Relaxed structures from a DFT study of interstitial O near the interface of amorphous HfO2 on amorphous InGaZn4O7

They can include metastable forms and reference structures, such as a clean host or a free molecule. Learned potentials proposed many of the starting structures, and made any amorphous part.

A periodic cell (Ga11Hf40In11O158Zn44, charge -2), relaxed in r2SCAN:
264
Lattice="11 0 0 0 11 0 0 0 26.5684" pbc="T T T"
O 4.394 8.586 0.109
O 10.943 7.106 0.549
O 2.937 6.462 0.645
In 1.461 2.52 0.817
O 6.757 8.941 0.917
O 9.705 9.478 0.888
Zn 0.126 10.783 1.027
Zn 7.335 7.084 1.088
O 6.165 5.524 1.31
Zn 5.906 1.759 1.408
O 1.267 4.476 1.445
Zn 2.85 8.347 1.417
O 1.854 9.95 1.393
O 5.169 10.947 1.507
In 7.971 10.48 1.589
Zn 4.418 6.013 1.945
O 10.846 1.567 2.007
Zn 3.317 0.038 2.095
Zn 10.141 7.909 2.17
O 7.797 1.415 2.302
O 2.622 1.835 2.43
Zn 5.513 9.117 2.503
O 5.418 3.182 2.596
O 8.884 4.106 2.673
Zn 6.909 4.342 2.692
Ga 9.287 2.341 2.77
O 8.402 7.239 2.768
O 4.198 7.784 2.865
Zn 1.468 5.168 3.187
O 3.457 5.374 3.549
O 0.097 6.497 3.634
O 7.018 9.94 3.584
Zn 0.976 1.803 3.678
In 3.726 3.182 3.712
O 10.23 9.167 3.915
O 3.962 10.574 3.969
In 9.006 5.709 4.11
Zn 5.756 0.212 4.392
O 1.696 3.489 4.385
O 9.933 1.854 4.508
Zn 8.194 8.717 4.495
O 7.062 4.862 4.618
Ga 3.557 6.996 4.6
O 2.162 8.371 4.552
Ga 0.385 7.945 4.751
Zn 10.117 10.926 4.755
O 5 2.027 5.031
O 1.251 0.295 5.071
Ga 2.727 10.037 5.151
Zn 6.356 3.323 5.466
O 8.237 7.197 5.661
O 5.017 7.371 5.682
Zn 0.976 4.673 5.828
O 9.987 4.952 5.841
O 2.336 6.058 6.034
Zn 9.516 3.051 6.092
Zn 6.479 6.122 6.082
O 8.868 10.346 6.124
O 5.982 10.815 6.395
Ga 1.158 1.369 6.61
O 0.073 7.927 6.563
O 7.741 2.387 6.714
Zn 4.664 1.301 6.785
O 5.288 4.448 6.821
Zn 5.3 8.947 6.782
O 0.43 3.014 6.871
O 3.274 9.531 6.874
Ga 7.666 0.473 6.952
Zn 3.635 5.279 7.314
In 9.402 6.588 7.331
O 2.821 1.155 7.375
Zn 10.222 9.572 7.441
Zn 1.9 7.702 7.477
O 0.009 0.38 7.66
O 7.521 5.577 7.935
In 6.486 3.709 8.44
O 5.205 2.017 8.52
O 3.349 6.855 8.494
O 6.171 8.366 8.479
Ga 2.643 10.523 8.476
Zn 0.594 3.884 8.669
O 10.633 5.554 8.675
O 7.667 0.263 8.771
O 2.552 4.135 8.813
O 9.357 8.381 8.751
O 1.367 9.199 8.763
Zn 3.291 2.382 9.238
Ga 0.203 0.964 9.411
Zn 4.402 8.336 9.394
Zn 5.742 0.518 9.625
In 6.699 6.527 9.624
O 4.157 10.3 9.616
O 2.005 0.833 9.822
O 10.619 2.63 9.789
In 7.768 9.364 9.892
O 5.278 4.968 9.988
In 3.148 5.631 10.272
Zn 8.219 1.414 10.445
O 7.322 3.18 10.406
Ga 10.312 5.954 10.426
In 0.046 8.988 10.417
O 10.092 10.905 10.358
O 8.468 6.108 10.807
O 0.697 7.069 10.887
O 3.793 7.524 11.031
O 6.907 0.013 11.14
O 4.062 2.136 11.059
O 6.507 7.997 11.094
Zn 5.527 3.455 11.372
O 9.118 8.887 11.548
In 3.354 0 11.604
Zn 8.44 4.315 11.634
O 10.464 4.586 11.693
Zn 10.783 2.658 11.753
O 1.599 9.813 11.939
O 2.403 4.756 12.045
Zn 2.188 7.918 12.204
Zn 9.455 10.703 12.248
O 9.082 1.667 12.277
Zn 2.758 2.798 12.382
Zn 8.13 7.448 12.457
Ga 5.066 7.904 12.455
O 4.72 9.723 12.722
O 1.056 1.896 12.947
Zn 0.617 5.468 13.021
Zn 6.373 10.79 12.998
O 5.181 4.049 13.198
O 3.749 0.984 13.506
O 3.66 7.148 13.499
O 6.412 7.117 13.538
O 8.174 4.157 13.551
O 1.16 7.19 13.702
Zn 1.079 10.917 13.711
O 6.564 1.647 13.816
Zn 3.533 5.206 13.754
O 9.369 6.706 13.83
Ga 8.281 2.333 13.871
O 10.219 10.082 13.899
Zn 6.484 5.179 13.999
Zn 10.579 8.162 14.275
O 2.963 3.305 14.361
O 7.185 9.652 14.358
O 10.94 4.323 14.605
Hf 4.827 2.299 14.693
Zn 4.134 10.315 14.739
O 2.224 9.794 14.883
Hf 1.156 2.759 14.993
O 9.373 1.616 15.165
Hf 9.285 5.33 15.305
Hf 2.57 7.737 15.271
Hf 8.788 10.417 15.396
O 4.571 8.48 15.524
O 1.015 0.914 15.589
O 7.289 5.95 15.639
Hf 6.588 7.923 15.576
O 2.899 5.791 15.685
O 4.837 0.764 16.063
O 5.087 3.825 16.071
O 0.607 8.038 16.068
O 8.588 8.382 16.063
O 8.21 3.823 16.222
O 7.599 0.578 16.557
O 10.244 10.102 16.682
O 1.852 3.314 16.828
Hf 1.317 10.278 16.852
O 9.824 6.054 17.125
O 5.425 6.509 17.076
Hf 8.785 2.163 17.221
Hf 3.365 4.687 17.262
O 2.727 8.736 17.273
O 6.247 9.142 17.258
Hf 6.595 4.763 17.371
Hf 10.14 8.056 17.439
Hf 5.935 0.121 17.696
Hf 4.502 8.071 17.957
O 1.95 0.695 18.09
O 10.287 3.569 18.077
O 10.163 1.094 18.333
O 7.292 2.883 18.351
Hf 0.932 2.305 18.512
O 3.014 6.252 18.51
O 4.937 4.269 18.565
O 0.311 9.412 18.657
O 7.695 5.874 18.782
O 8.78 8.662 18.916
O 4.617 9.978 18.855
O 7.516 0.285 19.05
O 5.141 1.518 19.247
O 2.345 3.799 19.235
Hf 9.594 5.153 19.192
O 0.283 6.831 19.329
Hf 9.384 10.605 19.552
O 5.558 7.512 19.769
Hf 4.218 3.224 20.114
Hf 1.846 5.676 20.137
Hf 7.623 7.646 20.195
Hf 7.233 1.994 20.331
O 8.662 3.654 20.407
Hf 1.054 8.773 20.371
O 0.657 1.99 20.522
Hf 4.353 10.957 20.534
O 2.392 10.302 20.591
O 10.946 4.67 20.746
O 9.008 1.126 20.858
O 2.638 7.55 20.862
O 8.97 6.416 20.953
O 5.916 3.408 21.144
O 10.877 10.335 21.058
O 3.355 1.645 21.2
O 3.578 4.98 21.249
O 8.35 9.518 21.287
O 6.168 0.501 21.427
Hf 10.043 2.746 21.553
Hf 4.689 7.336 21.618
O 4.722 9.416 21.849
Hf 1.593 0.718 21.858
O 6.715 7.946 22.109
O 10.963 7.956 22.053
O 1.377 5.85 22.377
Hf 10.195 5.899 22.487
O 5.773 5.861 22.624
Hf 6.629 9.989 22.644
O 7.84 2.503 22.695
Hf 9.898 9.844 22.84
O 1.701 3.15 22.903
O 10.832 1.122 22.957
Hf 6.536 4.044 23
O 1.583 9.715 23.027
O 10.294 3.919 23.211
Hf 2.909 4.586 23.158
O 3.631 7.288 23.381
Hf 1.604 7.681 23.388
O 8.277 5.448 23.471
O 4.614 3.449 23.641
O 8.28 10.839 23.57
O 8.867 8.202 23.742
O 2.378 0.944 23.805
Hf 7.104 7.061 24.057
O 5.715 0.6 24.255
Hf 0.509 2.438 24.484
O 10.994 6.719 24.479
O 6.093 8.883 24.478
Hf 7.752 1.468 24.638
O 10.736 9.699 24.778
Hf 4.062 1.841 24.856
Zn 9.123 4.112 24.902
O 2.483 5.638 24.854
O 7.168 3.536 25.002
Hf 1.82 10.391 25.023
O 9.532 2.07 25.128
O 5.613 6.085 25.242
O 2.136 8.369 25.252
O 2.376 2.914 25.539
Hf 3.917 7.123 25.455
Hf 9.858 8.076 25.621
O 10.971 4.098 25.733
O 3.658 10.994 25.782
O 8.18 7.008 25.896
Hf 5.563 10.155 26.041
O 0.812 0.881 26.054
O 7.277 0.364 26.322
Zn 5.89 4.372 26.268
O 5.057 2.596 26.405
Hf 1.082 5.647 26.368

A periodic cell (Ga11Hf40In11O158Zn44, charge -1, net moment 1 μB), relaxed in r2SCAN:
264
Lattice="11 0 0 0 11 0 0 0 26.5684" pbc="T T T"
O 4.379 8.592 0.118
O 2.928 6.46 0.648
O 10.937 7.109 0.56
In 1.478 2.523 0.813
O 6.748 8.945 0.926
O 9.697 9.485 0.896
Zn 0.118 10.792 1.035
Zn 7.327 7.09 1.111
O 6.162 5.529 1.317
Zn 5.902 1.768 1.418
O 1.269 4.473 1.446
Zn 2.841 8.351 1.433
O 1.849 9.958 1.383
O 5.171 10.955 1.515
In 7.964 10.485 1.6
O 10.85 1.575 2.002
Zn 4.415 6.012 1.952
Zn 3.314 0.041 2.092
Zn 10.142 7.918 2.182
O 7.796 1.424 2.303
O 2.627 1.841 2.428
Zn 5.508 9.123 2.521
O 5.415 3.196 2.596
O 8.888 4.114 2.667
Zn 6.914 4.346 2.694
Ga 9.29 2.35 2.764
O 8.402 7.247 2.779
O 4.195 7.785 2.864
Zn 1.466 5.167 3.189
O 3.452 5.378 3.556
O 0.1 6.499 3.636
O 7.02 9.945 3.588
Zn 0.978 1.811 3.674
In 3.727 3.187 3.716
O 10.237 9.169 3.913
O 3.968 10.572 3.962
In 9.015 5.71 4.109
Zn 5.758 0.222 4.388
O 1.699 3.492 4.39
O 9.938 1.861 4.502
O 2.165 8.371 4.546
Zn 8.196 8.718 4.494
O 7.071 4.865 4.618
Ga 3.56 7 4.601
Zn 10.124 10.932 4.738
Ga 0.39 7.947 4.752
O 5.005 2.033 5.029
O 1.258 0.299 5.064
Ga 2.73 10.038 5.142
Zn 6.36 3.33 5.461
O 8.245 7.2 5.666
O 5.021 7.369 5.682
Zn 0.989 4.675 5.836
O 10 4.954 5.84
Zn 9.524 3.055 6.087
O 2.343 6.067 6.055
Zn 6.49 6.128 6.077
O 8.874 10.355 6.109
O 5.985 10.818 6.391
Ga 1.167 1.37 6.603
O 0.081 7.932 6.563
O 7.746 2.395 6.713
Zn 4.673 1.305 6.782
O 5.303 4.454 6.828
Zn 5.306 8.949 6.778
Ga 7.67 0.479 6.935
O 0.436 3.012 6.876
O 3.279 9.53 6.864
Zn 3.656 5.294 7.317
In 9.422 6.584 7.321
O 2.831 1.161 7.37
Zn 10.217 9.576 7.412
Zn 1.921 7.703 7.475
O 0.035 0.366 7.66
O 7.548 5.566 7.934
In 6.514 3.698 8.428
O 5.216 2.018 8.521
O 3.376 6.862 8.517
O 6.18 8.363 8.468
Ga 2.655 10.522 8.458
Zn 0.6 3.885 8.669
O 10.651 5.561 8.677
O 9.375 8.39 8.747
O 7.681 0.265 8.753
O 2.558 4.144 8.826
O 1.4 9.187 8.772
Zn 3.303 2.388 9.217
Ga 0.215 0.963 9.406
Zn 4.416 8.338 9.413
Zn 5.768 0.509 9.604
In 6.721 6.524 9.604
O 4.173 10.302 9.599
O 2.018 0.837 9.814
O 10.621 2.627 9.787
In 7.778 9.37 9.871
O 5.3 4.973 9.999
In 3.182 5.623 10.275
Zn 8.254 1.409 10.43
O 7.34 3.172 10.405
Ga 10.325 5.956 10.425
In 0.03 8.991 10.377
O 10.093 10.918 10.358
O 8.482 6.109 10.815
O 0.691 7.087 10.899
O 6.935 0.019 11.125
O 4.051 2.169 11.055
O 3.79 7.522 11.08
O 6.513 8.01 11.056
Zn 5.541 3.452 11.363
O 9.127 8.887 11.537
In 3.353 0.035 11.56
Zn 8.459 4.304 11.619
Zn 10.781 2.651 11.749
O 10.488 4.586 11.69
O 1.602 9.843 11.927
O 2.446 4.805 12.088
Zn 2.177 7.96 12.161
O 9.094 1.655 12.29
Zn 9.457 10.688 12.254
Zn 2.757 2.82 12.382
Zn 8.176 7.441 12.446
Ga 5.131 7.956 12.417
O 4.744 9.768 12.651
O 1.06 1.906 12.948
Zn 0.636 5.463 13.017
Zn 6.41 10.793 12.983
O 5.19 4.049 13.203
O 3.739 1.009 13.483
O 8.196 4.145 13.542
O 6.46 7.112 13.495
O 3.76 7.202 13.565
O 1.222 7.194 13.671
Zn 1.073 10.921 13.686
O 6.561 1.642 13.821
Zn 3.561 5.204 13.782
Ga 8.281 2.318 13.868
O 9.399 6.714 13.858
O 10.232 10.066 13.908
Zn 6.515 5.178 13.959
Zn 10.621 8.158 14.261
O 7.244 9.636 14.323
O 2.963 3.305 14.369
O 10.953 4.317 14.6
Zn 4.092 10.376 14.644
Hf 4.826 2.31 14.688
O 2.212 9.792 14.863
Hf 1.159 2.748 14.991
O 9.344 1.587 15.186
O 4.597 8.467 15.164
Hf 9.289 5.3 15.299
Hf 2.552 7.734 15.283
Hf 8.806 10.399 15.417
Hf 6.633 7.901 15.544
O 1.003 0.905 15.592
O 7.283 5.929 15.628
O 2.906 5.786 15.67
O 4.798 0.763 16.049
O 5.058 3.826 16.08
O 0.624 7.999 16.065
O 8.553 8.388 16.132
O 8.19 3.803 16.218
O 7.576 0.518 16.587
O 10.278 10.057 16.7
O 1.844 3.3 16.83
Hf 1.342 10.273 16.839
O 5.404 6.556 17.044
O 9.824 6.035 17.099
O 6.006 9.123 17.096
Hf 8.756 2.141 17.223
O 2.868 8.737 17.161
Hf 3.35 4.667 17.253
Hf 6.592 4.756 17.373
Hf 10.175 8.02 17.473
Hf 5.867 0.105 17.686
O 1.942 0.686 18.091
O 10.264 3.543 18.065
Hf 4.471 7.95 18.129
O 10.136 1.064 18.334
O 7.255 2.867 18.338
Hf 0.907 2.291 18.516
O 3.023 6.264 18.509
O 4.921 4.288 18.563
O 0.443 9.32 18.631
O 7.696 5.855 18.755
O 8.807 8.652 18.937
O 4.662 9.918 18.933
O 7.46 0.256 19.061
O 5.103 1.508 19.235
O 2.32 3.815 19.224
Hf 9.588 5.139 19.182
O 0.235 6.754 19.284
Hf 9.33 10.613 19.572
O 5.593 7.455 19.83
Hf 4.196 3.237 20.118
Hf 1.812 5.666 20.155
Hf 7.203 1.995 20.326
Hf 7.648 7.665 20.26
O 8.644 3.639 20.389
Hf 1.071 8.81 20.415
O 0.622 1.994 20.519
O 2.391 10.328 20.628
Hf 4.355 10.97 20.565
O 10.924 4.659 20.766
O 2.652 7.551 20.824
O 8.969 1.124 20.863
O 8.951 6.392 20.965
O 10.849 10.342 21.047
O 5.9 3.413 21.139
O 3.34 1.671 21.198
O 3.542 4.951 21.267
O 8.33 9.513 21.294
O 6.153 0.52 21.453
Hf 10.004 2.748 21.568
Hf 4.687 7.348 21.679
Hf 1.578 0.758 21.874
O 4.723 9.423 21.875
O 10.947 7.939 22.052
O 6.712 7.951 22.151
O 1.371 5.849 22.375
Hf 10.178 5.892 22.504
O 7.842 2.524 22.697
O 5.751 5.865 22.655
Hf 6.62 10.003 22.679
O 1.662 3.11 22.886
Hf 9.913 9.849 22.867
O 10.812 1.116 22.971
Hf 6.519 4.046 23.005
O 1.514 9.704 23.029
O 10.274 3.919 23.226
Hf 2.871 4.546 23.174
O 3.607 7.328 23.401
Hf 1.571 7.668 23.421
O 8.264 5.457 23.482
O 4.596 3.442 23.635
O 8.285 10.856 23.569
O 2.402 0.915 23.797
O 8.86 8.223 23.768
Hf 7.1 7.067 24.096
O 5.712 0.596 24.257
Hf 0.474 2.443 24.502
O 10.97 6.719 24.489
O 6.089 8.891 24.497
Hf 7.74 1.472 24.652
O 2.454 5.654 24.841
O 10.723 9.715 24.807
Hf 4.059 1.834 24.862
Zn 9.101 4.125 24.923
O 7.148 3.54 25.003
Hf 1.813 10.394 25.034
O 9.514 2.079 25.151
O 5.598 6.094 25.263
O 2.112 8.374 25.271
O 2.363 2.93 25.507
Hf 3.902 7.128 25.471
Hf 9.846 8.089 25.648
O 10.954 4.106 25.739
O 3.649 0.001 25.8
O 8.175 7.007 25.917
O 0.811 0.894 26.051
Hf 5.554 10.157 26.063
O 7.274 0.366 26.326
Zn 5.877 4.375 26.282
O 5.044 2.598 26.41
Hf 1.071 5.65 26.38

A periodic cell (Ga11Hf40In11O158Zn44), relaxed in r2SCAN:
264
Lattice="11 0 0 0 11 0 0 0 26.5684" pbc="T T T"
O 4.394 8.604 0.1
O 2.95 6.459 0.633
O 10.946 7.123 0.564
In 1.454 2.551 0.835
O 6.749 8.968 0.931
O 9.694 9.498 0.905
Zn 0.101 10.819 1.045
Zn 7.317 7.111 1.119
O 6.148 5.556 1.32
O 1.867 9.992 1.267
Zn 2.851 8.373 1.409
Zn 5.876 1.797 1.456
O 1.266 4.504 1.464
O 5.162 10.978 1.518
In 7.959 10.509 1.615
O 10.825 1.594 2.018
Zn 4.399 6.02 1.981
Zn 3.297 0.068 2.092
Zn 10.131 7.923 2.19
O 7.77 1.45 2.318
O 2.597 1.862 2.453
Zn 5.497 9.139 2.519
O 5.359 3.254 2.584
O 8.866 4.142 2.666
Zn 6.889 4.369 2.703
Ga 9.265 2.379 2.779
O 8.387 7.268 2.787
O 4.173 7.814 2.857
Zn 1.429 5.195 3.212
O 3.412 5.426 3.601
O 0.071 6.529 3.645
O 6.992 9.966 3.589
Zn 0.952 1.846 3.697
In 3.693 3.222 3.74
O 10.208 9.201 3.922
O 3.925 10.597 3.968
In 8.996 5.724 4.122
Zn 5.722 0.24 4.389
O 1.672 3.534 4.421
O 9.916 1.903 4.521
O 2.135 8.38 4.546
Zn 8.156 8.716 4.477
O 7.054 4.883 4.622
Ga 3.548 7.044 4.621
Zn 10.075 10.969 4.73
Ga 0.355 7.976 4.768
O 4.982 2.068 5.031
O 1.218 0.317 5.067
Ga 2.69 10.053 5.15
Zn 6.322 3.369 5.48
O 8.212 7.211 5.666
O 5.012 7.421 5.674
Zn 1.004 4.718 5.895
O 10 4.981 5.856
Zn 9.517 3.088 6.12
Zn 6.459 6.155 6.081
O 8.803 10.408 6.092
O 2.352 6.115 6.212
O 5.936 10.859 6.388
Ga 1.124 1.394 6.607
O 0.036 7.951 6.571
O 7.722 2.429 6.749
Zn 4.627 1.335 6.78
O 5.301 4.529 6.843
Zn 5.288 8.993 6.765
O 0.434 3.048 6.921
O 3.235 9.508 6.868
Ga 7.613 0.51 6.963
In 9.4 6.595 7.318
Zn 10.139 9.596 7.324
O 2.79 1.158 7.355
Zn 3.662 5.308 7.5
Zn 1.953 7.687 7.546
O 10.977 0.38 7.643
O 7.575 5.564 7.974
In 6.536 3.694 8.414
O 6.226 8.365 8.397
Ga 2.611 10.512 8.437
O 5.152 2.092 8.506
Zn 0.646 3.951 8.716
O 10.651 5.619 8.711
O 9.265 8.441 8.696
O 7.561 0.28 8.782
O 3.439 6.88 8.765
O 1.342 9.177 8.761
O 2.583 4.208 8.942
Zn 3.254 2.407 9.204
Ga 0.147 0.99 9.385
Zn 4.541 8.433 9.487
O 4.148 10.399 9.547
Zn 5.683 0.628 9.64
In 6.674 6.498 9.617
O 1.955 0.843 9.777
O 10.655 2.673 9.793
In 7.584 9.381 9.858
O 5.335 4.878 9.957
In 10.784 8.995 10.175
O 9.953 10.971 10.297
O 7.337 3.099 10.417
Ga 10.221 5.922 10.446
Zn 8.207 1.323 10.495
In 3.301 5.651 10.513
O 8.38 6.12 10.875
O 6.109 8.033 10.94
O 0.368 7.209 11.049
O 3.24 8.275 10.982
O 3.983 2.127 11.078
O 6.755 0.012 11.175
Zn 5.532 3.402 11.347
In 3.2 0.023 11.49
O 8.924 8.934 11.483
Zn 8.389 4.252 11.621
Zn 10.753 2.658 11.741
O 10.381 4.575 11.709
O 1.292 10.095 11.942
O 2.184 4.669 12.086
O 3.884 9.023 12.114
Zn 2.613 2.794 12.246
Zn 1.693 8.214 12.166
Zn 9.533 10.648 12.247
O 9.116 1.602 12.331
O 4.281 6.205 12.318
Zn 8.392 7.405 12.512
Ga 5.209 7.723 12.623
O 1.021 1.868 12.95
Zn 0.553 5.464 13.056
Zn 6.328 10.913 13.052
O 5.306 3.814 13.236
O 4.363 0.449 13.322
O 6.721 7.039 13.485
O 8.27 4.126 13.572
Zn 3.577 4.99 13.633
O 1.464 7.156 13.7
Zn 0.982 10.886 13.752
Ga 8.421 2.309 13.94
Zn 6.541 5.092 13.925
O 9.64 6.649 13.854
O 10.177 9.941 13.92
O 6.743 1.613 14.037
O 3.056 2.935 14.252
O 7.135 9.639 14.325
Zn 10.766 8.114 14.392
O 10.996 4.257 14.642
O 4.604 8.244 14.595
Hf 4.95 2.232 14.713
O 2.214 9.709 14.861
Zn 4.127 10.226 14.855
Hf 1.2 2.671 14.973
O 9.45 1.528 15.256
Hf 9.32 5.241 15.312
Hf 2.638 7.667 15.336
O 3.096 5.683 15.427
Hf 8.764 10.299 15.422
Hf 6.585 7.834 15.536
O 1.053 0.833 15.582
O 7.3 5.866 15.632
O 4.772 0.693 16.098
O 5.13 3.735 16.065
O 0.729 7.851 16.137
O 8.52 8.325 16.11
O 8.246 3.735 16.226
O 7.606 0.453 16.617
O 10.334 9.934 16.639
O 1.931 3.279 16.771
Hf 1.385 10.23 16.86
O 5.373 6.565 16.974
O 5.913 9.1 17.017
O 9.835 5.992 17.096
O 3.005 8.759 17.086
Hf 8.803 2.07 17.246
Hf 3.423 4.648 17.17
Hf 6.657 4.699 17.377
Hf 10.212 7.966 17.506
Hf 5.884 0.067 17.71
O 1.989 0.664 18.077
O 10.309 3.488 18.075
Hf 4.508 7.917 18.179
O 10.202 0.987 18.318
O 7.295 2.861 18.347
O 3.001 6.253 18.353
Hf 0.959 2.274 18.515
O 4.938 4.288 18.52
O 0.539 9.258 18.622
O 7.72 5.82 18.729
O 8.847 8.649 18.933
O 4.729 9.882 18.98
O 7.49 0.268 19.079
O 5.119 1.499 19.226
O 2.35 3.811 19.183
Hf 9.612 5.108 19.175
O 0.225 6.712 19.228
Hf 9.344 10.611 19.608
O 5.657 7.415 19.834
Hf 4.218 3.237 20.099
Hf 1.832 5.661 20.1
Hf 7.693 7.678 20.29
Hf 7.234 2.01 20.355
O 8.682 3.642 20.399
Hf 1.134 8.835 20.437
O 0.672 1.992 20.508
O 2.433 10.345 20.645
Hf 4.396 10.986 20.583
O 2.736 7.551 20.673
O 10.973 4.653 20.75
O 9.009 1.141 20.867
O 8.989 6.385 20.948
O 10.888 10.356 21.049
O 5.916 3.438 21.119
O 3.376 1.687 21.212
O 3.549 4.954 21.219
O 8.366 9.515 21.295
O 6.185 0.531 21.464
Hf 10.061 2.757 21.567
Hf 4.715 7.37 21.683
Hf 1.614 0.769 21.9
O 4.753 9.435 21.887
O 10.979 7.958 22.05
O 6.742 7.965 22.158
O 1.405 5.898 22.334
Hf 10.209 5.899 22.499
O 5.75 5.88 22.647
O 7.837 2.534 22.68
Hf 6.643 10.019 22.709
O 1.691 3.14 22.891
Hf 9.947 9.867 22.883
O 10.837 1.142 22.959
Hf 6.535 4.065 23.004
O 1.548 9.716 23.05
Hf 2.898 4.585 23.144
O 10.3 3.942 23.217
O 3.6 7.345 23.378
O 8.28 5.479 23.467
Hf 1.564 7.682 23.464
O 4.61 3.463 23.63
O 8.316 10.882 23.562
O 2.382 0.945 23.835
O 8.876 8.252 23.778
Hf 7.125 7.079 24.107
O 5.736 0.6 24.25
Hf 0.51 2.451 24.512
O 10.965 6.722 24.49
O 6.108 8.902 24.499
Hf 7.753 1.491 24.658
O 2.452 5.675 24.817
O 10.749 9.722 24.817
Hf 4.072 1.867 24.873
Zn 9.129 4.136 24.917
O 7.174 3.564 24.995
O 9.536 2.096 25.127
Hf 1.837 10.407 25.094
O 5.615 6.101 25.25
O 2.119 8.375 25.299
O 2.389 2.942 25.546
Hf 3.92 7.134 25.464
O 10.981 4.111 25.742
Hf 9.85 8.109 25.666
O 3.68 0.026 25.795
O 8.181 7.024 25.926
O 0.808 0.919 26.064
Hf 5.574 10.176 26.067
O 7.303 0.37 26.321
Zn 5.903 4.394 26.289
O 5.092 2.606 26.401
Hf 1.088 5.666 26.386
